Relaxed structures: P63mc GaN(0001)A on P63/mmc MoS2(0001)

4 cells of GaN(0001)A on 4 of MoS2(0001), with [1-210] along [11-20]; the film is strained by −0.2% and −0.2% in the plane and +0.2% along its normal. The learned potential PET-MAD placed the film on the substrate, for up to three pairs of terminations. DFT then relaxed up to 6 Å on each side of the interface, with the rest of the substrate held and the rest of the film rigid, and the same atoms of each slab alone.

The interface (36 Ga, 16 Mo, 36 N and 32 S atoms), relaxed in r2SCAN+rVV10:
120
Lattice="6.3495 0 0 -3.1748 5.4989 0 0 0 60.48" pbc="T T F"
S 1.586 0.918 7.442
S 4.761 0.918 7.442
S -0.001 3.667 7.442
S 3.174 3.667 7.442
Mo -0.002 1.833 8.997
Mo 3.173 1.833 8.997
Mo -1.59 4.583 8.997
Mo 1.585 4.583 8.997
S 1.585 0.918 10.553
S 4.76 0.918 10.553
S -0.002 3.668 10.553
S 3.173 3.668 10.553
S 0 1.833 13.603
S 3.175 1.833 13.603
S -1.587 4.582 13.603
S 1.587 4.582 13.603
Mo 1.587 0.916 15.159
Mo 4.762 0.916 15.159
Mo 0 3.666 15.159
Mo 3.175 3.666 15.159
S 0 1.833 16.714
S 3.175 1.833 16.714
S -1.587 4.582 16.714
S 1.587 4.582 16.714
S 1.587 0.916 19.804
S 4.762 0.916 19.804
S 0 3.666 19.804
S 3.175 3.666 19.804
Mo 0 1.833 21.36
Mo 3.175 1.833 21.36
Mo -1.587 4.582 21.36
Mo 1.587 4.582 21.36
S 1.587 0.916 22.915
S 4.762 0.916 22.915
S 0 3.666 22.915
S 3.175 3.666 22.915
S 3.187 0.005 26.002
S 6.337 0.003 25.989
S -1.58 2.755 26.044
S 1.589 2.776 25.985
Mo 1.593 4.588 27.545
Mo 0.08 1.803 27.566
Mo 3.108 1.819 27.565
Mo -1.595 4.661 27.565
S -1.58 2.756 28.928
S 0.028 0.021 29.202
S 3.152 0.024 29.196
S 1.591 2.729 29.207
N -1.587 2.765 30.52
Ga 1.581 0.942 31.656
Ga 4.757 1.048 31.764
Ga -0.098 3.636 31.762
Ga 3.262 3.636 31.759
N 1.582 4.606 32.178
N 0.037 1.833 32.447
N 3.126 1.833 32.443
N -1.593 4.655 32.441
Ga 1.582 4.607 34.274
Ga 0.011 1.848 34.37
Ga 3.152 1.849 34.368
Ga -1.593 4.627 34.367
N 1.582 0.941 35.014
N 4.756 0.928 34.958
N 0.006 3.698 34.958
N 3.157 3.698 34.957
Ga 1.582 0.942 36.927
Ga 4.756 0.942 36.927
Ga -0.006 3.692 36.927
Ga 3.169 3.692 36.927
N -0.006 1.859 37.571
N 3.169 1.859 37.571
N -1.593 4.608 37.571
N 1.582 4.608 37.571
Ga -0.006 1.859 39.523
Ga 3.169 1.859 39.523
Ga -1.593 4.608 39.523
Ga 1.582 4.608 39.523
N 1.582 0.942 40.167
N 4.756 0.942 40.167
N -0.006 3.692 40.167
N 3.169 3.692 40.167
Ga 1.582 0.942 42.119
Ga 4.756 0.942 42.119
Ga -0.006 3.692 42.119
Ga 3.169 3.692 42.119
N -0.006 1.859 42.763
N 3.169 1.859 42.763
N -1.593 4.608 42.763
N 1.582 4.608 42.763
Ga -0.006 1.859 44.715
Ga 3.169 1.859 44.715
Ga -1.593 4.608 44.715
Ga 1.582 4.608 44.715
N 1.582 0.942 45.359
N 4.756 0.942 45.359
N -0.006 3.692 45.359
N 3.169 3.692 45.359
Ga 1.582 0.942 47.311
Ga 4.756 0.942 47.311
Ga -0.006 3.692 47.311
Ga 3.169 3.692 47.311
N -0.006 1.859 47.955
N 3.169 1.859 47.955
N -1.593 4.608 47.955
N 1.582 4.608 47.955
Ga -0.006 1.886 49.903
Ga 3.17 1.86 49.904
Ga -1.571 4.597 49.903
Ga 1.56 4.597 49.903
N 1.593 0.95 50.541
N 4.746 0.95 50.541
N -0.006 3.693 50.517
N 3.169 3.679 50.541
Ga 1.37 0.82 52.474
Ga 4.972 0.819 52.473
Ga -0.005 3.693 52.535
Ga 3.171 3.937 52.473
N -0.005 1.891 53.085
N -1.564 4.593 53.084
N 1.557 4.591 53.082

The strained slab of P63mc GaN(0001)A alone (36 Ga and 36 N atoms), relaxed in r2SCAN+rVV10:
72
Lattice="6.3495 0 0 -3.1748 5.4989 0 0 0 35.84" pbc="T T F"
N -0.003 0.027 6.599
Ga 1.414 0.846 7.712
Ga 4.929 0.846 7.711
Ga 3.172 3.889 7.712
N 3.172 1.86 8.14
Ga -0.003 3.694 8.326
N -0.003 1.882 8.609
N -1.572 4.6 8.609
N 1.566 4.6 8.609
Ga 3.172 1.861 10.284
Ga -0.003 1.844 10.532
Ga -1.605 4.619 10.532
Ga 1.599 4.62 10.532
N 1.615 0.963 11.099
N 4.728 0.963 11.099
N -0.003 3.694 11.143
N 3.172 3.659 11.099
Ga 1.584 0.946 13.062
Ga 4.759 0.946 13.062
Ga -0.003 3.695 13.062
Ga 3.172 3.695 13.062
N -0.003 1.863 13.706
N 3.172 1.863 13.706
N -1.591 4.612 13.706
N 1.584 4.612 13.706
Ga -0.003 1.863 15.658
Ga 3.172 1.863 15.658
Ga -1.591 4.612 15.658
Ga 1.584 4.612 15.658
N 1.584 0.946 16.302
N 4.759 0.946 16.302
N -0.003 3.695 16.302
N 3.172 3.695 16.302
Ga 1.584 0.946 18.254
Ga 4.759 0.946 18.254
Ga -0.003 3.695 18.254
Ga 3.172 3.695 18.254
N -0.003 1.863 18.898
N 3.172 1.863 18.898
N -1.591 4.612 18.898
N 1.584 4.612 18.898
Ga -0.003 1.863 20.85
Ga 3.172 1.863 20.85
Ga -1.591 4.612 20.85
Ga 1.584 4.612 20.85
N 1.584 0.946 21.493
N 4.759 0.946 21.493
N -0.003 3.695 21.493
N 3.172 3.695 21.493
Ga 1.584 0.946 23.446
Ga 4.759 0.946 23.446
Ga -0.003 3.695 23.446
Ga 3.172 3.695 23.446
N -0.003 1.863 24.089
N 3.172 1.863 24.089
N -1.591 4.612 24.089
N 1.584 4.612 24.089
Ga -0.003 1.89 26.038
Ga 3.172 1.863 26.039
Ga -1.568 4.601 26.037
Ga 1.562 4.6 26.038
N 1.596 0.954 26.675
N 4.748 0.953 26.676
N -0.003 3.697 26.651
N 3.172 3.683 26.675
Ga 1.373 0.824 28.609
Ga 4.974 0.823 28.608
Ga 3.174 3.941 28.608
Ga -0.003 3.697 28.669
N -0.002 1.895 29.219
N -1.562 4.596 29.218
N 1.559 4.595 29.216

The interface (36 Ga, 16 Mo, 36 N and 32 S atoms), relaxed in r2SCAN+rVV10:
120
Lattice="6.3495 0 0 -3.1748 5.4989 0 0 0 60.48" pbc="T T F"
S 1.586 0.918 6.612
S 4.761 0.918 6.612
S -0.001 3.667 6.612
S 3.174 3.667 6.612
Mo -0.002 1.833 8.168
Mo 3.173 1.833 8.168
Mo -1.59 4.583 8.168
Mo 1.585 4.583 8.168
S 1.585 0.918 9.724
S 4.76 0.918 9.724
S -0.002 3.668 9.724
S 3.173 3.668 9.724
S 0 1.833 12.773
S 3.175 1.833 12.773
S -1.587 4.582 12.773
S 1.587 4.582 12.773
Mo 1.587 0.916 14.329
Mo 4.762 0.916 14.329
Mo 0 3.666 14.329
Mo 3.175 3.666 14.329
S 0 1.833 15.885
S 3.175 1.833 15.885
S -1.587 4.582 15.885
S 1.587 4.582 15.885
S 1.587 0.916 18.974
S 4.762 0.916 18.974
S 0 3.666 18.974
S 3.175 3.666 18.974
Mo 0 1.833 20.53
Mo 3.175 1.833 20.53
Mo -1.587 4.582 20.53
Mo 1.587 4.582 20.53
S 1.587 0.916 22.086
S 4.762 0.916 22.086
S 0 3.666 22.086
S 3.175 3.666 22.086
S 0.003 1.831 25.143
S 3.177 1.833 25.121
S -1.584 4.582 25.143
S 1.592 4.582 25.143
Mo 1.615 0.928 26.692
Mo 4.741 0.93 26.692
Mo 3.179 3.638 26.692
Mo 0.004 3.665 26.695
S 0.003 1.825 28.223
S -1.589 4.585 28.224
S 1.597 4.585 28.223
S 3.177 1.833 28.281
Ga 0.005 1.868 30.827
Ga -1.553 4.561 30.825
Ga 1.559 4.559 30.827
N -1.581 2.748 31.196
N 1.59 2.747 31.195
N -3.171 5.496 31.198
N 0.004 5.492 31.196
Ga 3.179 0.028 33.129
Ga 1.62 2.73 33.127
Ga 4.739 2.73 33.129
Ga -3.171 5.495 33.23
N 0.004 1.834 33.793
N 3.179 1.829 33.817
N -1.579 4.577 33.793
N 1.588 4.576 33.793
Ga 0.004 1.829 35.75
Ga 3.179 1.829 35.75
Ga -1.583 4.579 35.75
Ga 1.592 4.579 35.75
N -1.583 2.746 36.394
N 1.592 2.746 36.394
N -3.171 5.495 36.394
N 0.004 5.495 36.394
Ga -1.583 2.746 38.346
Ga 1.592 2.746 38.346
Ga -3.171 5.495 38.346
Ga 0.004 5.495 38.346
N 0.004 1.829 38.99
N 3.179 1.829 38.99
N -1.583 4.579 38.99
N 1.592 4.579 38.99
Ga 0.004 1.829 40.942
Ga 3.179 1.829 40.942
Ga -1.583 4.579 40.942
Ga 1.592 4.579 40.942
N -1.583 2.746 41.586
N 1.592 2.746 41.586
N -3.171 5.495 41.586
N 0.004 5.495 41.586
Ga -1.583 2.746 43.538
Ga 1.592 2.746 43.538
Ga -3.171 5.495 43.538
Ga 0.004 5.495 43.538
N 0.004 1.829 44.181
N 3.179 1.829 44.181
N -1.583 4.579 44.181
N 1.592 4.579 44.181
Ga 0.004 1.829 46.134
Ga 3.179 1.829 46.134
Ga -1.583 4.579 46.134
Ga 1.592 4.579 46.134
N -1.583 2.746 46.777
N 1.592 2.746 46.777
N -3.171 5.495 46.777
N 0.004 5.495 46.777
Ga 0.005 5.496 48.736
Ga 0.005 0.002 48.76
Ga -1.579 2.745 48.76
Ga 1.589 2.745 48.76
N 0.005 1.831 49.333
N 3.179 1.82 49.336
N -1.574 4.584 49.337
N 1.584 4.584 49.337
Ga 3.179 1.859 51.344
Ga -1.608 4.564 51.346
Ga 1.618 4.562 51.344
Ga 0.005 1.828 51.397
N -1.581 2.743 51.795
N 1.59 2.742 51.796
N -3.17 5.495 51.796
N 0.006 5.494 51.939
Ga 3.19 0.013 53.872

The strained slab of P63mc GaN(0001)A alone (36 Ga and 36 N atoms), relaxed in r2SCAN+rVV10:
72
Lattice="6.3495 0 0 -3.1748 5.4989 0 0 0 36" pbc="T T F"
Ga 0.005 1.885 6.524
Ga 1.544 4.55 6.525
Ga -1.539 4.553 6.523
N 3.178 0.017 6.796
N 1.612 2.734 6.795
N 4.747 2.735 6.796
N -3.172 5.496 6.789
Ga 3.179 0.035 8.738
Ga 1.625 2.727 8.737
Ga 4.733 2.727 8.739
Ga -3.171 5.496 8.859
N 0.004 1.835 9.405
N 3.179 1.83 9.436
N -1.579 4.576 9.405
N 1.587 4.576 9.405
Ga 0.004 1.831 11.367
Ga 3.179 1.831 11.367
Ga -1.583 4.58 11.367
Ga 1.592 4.58 11.367
N -1.583 2.747 12.011
N 1.592 2.747 12.011
N -3.171 5.496 12.011
N 0.004 5.496 12.011
Ga -1.583 2.747 13.963
Ga 1.592 2.747 13.963
Ga -3.171 5.496 13.963
Ga 0.004 5.496 13.963
N 0.004 1.831 14.606
N 3.179 1.831 14.606
N -1.583 4.58 14.606
N 1.592 4.58 14.606
Ga 0.004 1.831 16.558
Ga 3.179 1.831 16.558
Ga -1.583 4.58 16.558
Ga 1.592 4.58 16.558
N -1.583 2.747 17.202
N 1.592 2.747 17.202
N -3.171 5.496 17.202
N 0.004 5.496 17.202
Ga -1.583 2.747 19.154
Ga 1.592 2.747 19.154
Ga -3.171 5.496 19.154
Ga 0.004 5.496 19.154
N 0.004 1.831 19.798
N 3.179 1.831 19.798
N -1.583 4.58 19.798
N 1.592 4.58 19.798
Ga 0.004 1.831 21.75
Ga 3.179 1.831 21.75
Ga -1.583 4.58 21.75
Ga 1.592 4.58 21.75
N -1.583 2.747 22.394
N 1.592 2.747 22.394
N -3.171 5.496 22.394
N 0.004 5.496 22.394
Ga 0.005 0.003 24.377
Ga -1.579 2.746 24.377
Ga 1.589 2.746 24.377
Ga 0.005 5.497 24.353
N 0.005 1.832 24.95
N 3.179 1.821 24.953
N -1.574 4.585 24.954
N 1.584 4.585 24.953
Ga 0.005 1.829 27.014
Ga 3.179 1.86 26.961
Ga -1.608 4.565 26.963
Ga 1.618 4.564 26.961
N -1.581 2.744 27.412
N 1.59 2.743 27.413
N -3.17 5.496 27.413
N 0.006 5.495 27.556
Ga 3.19 0.014 29.488
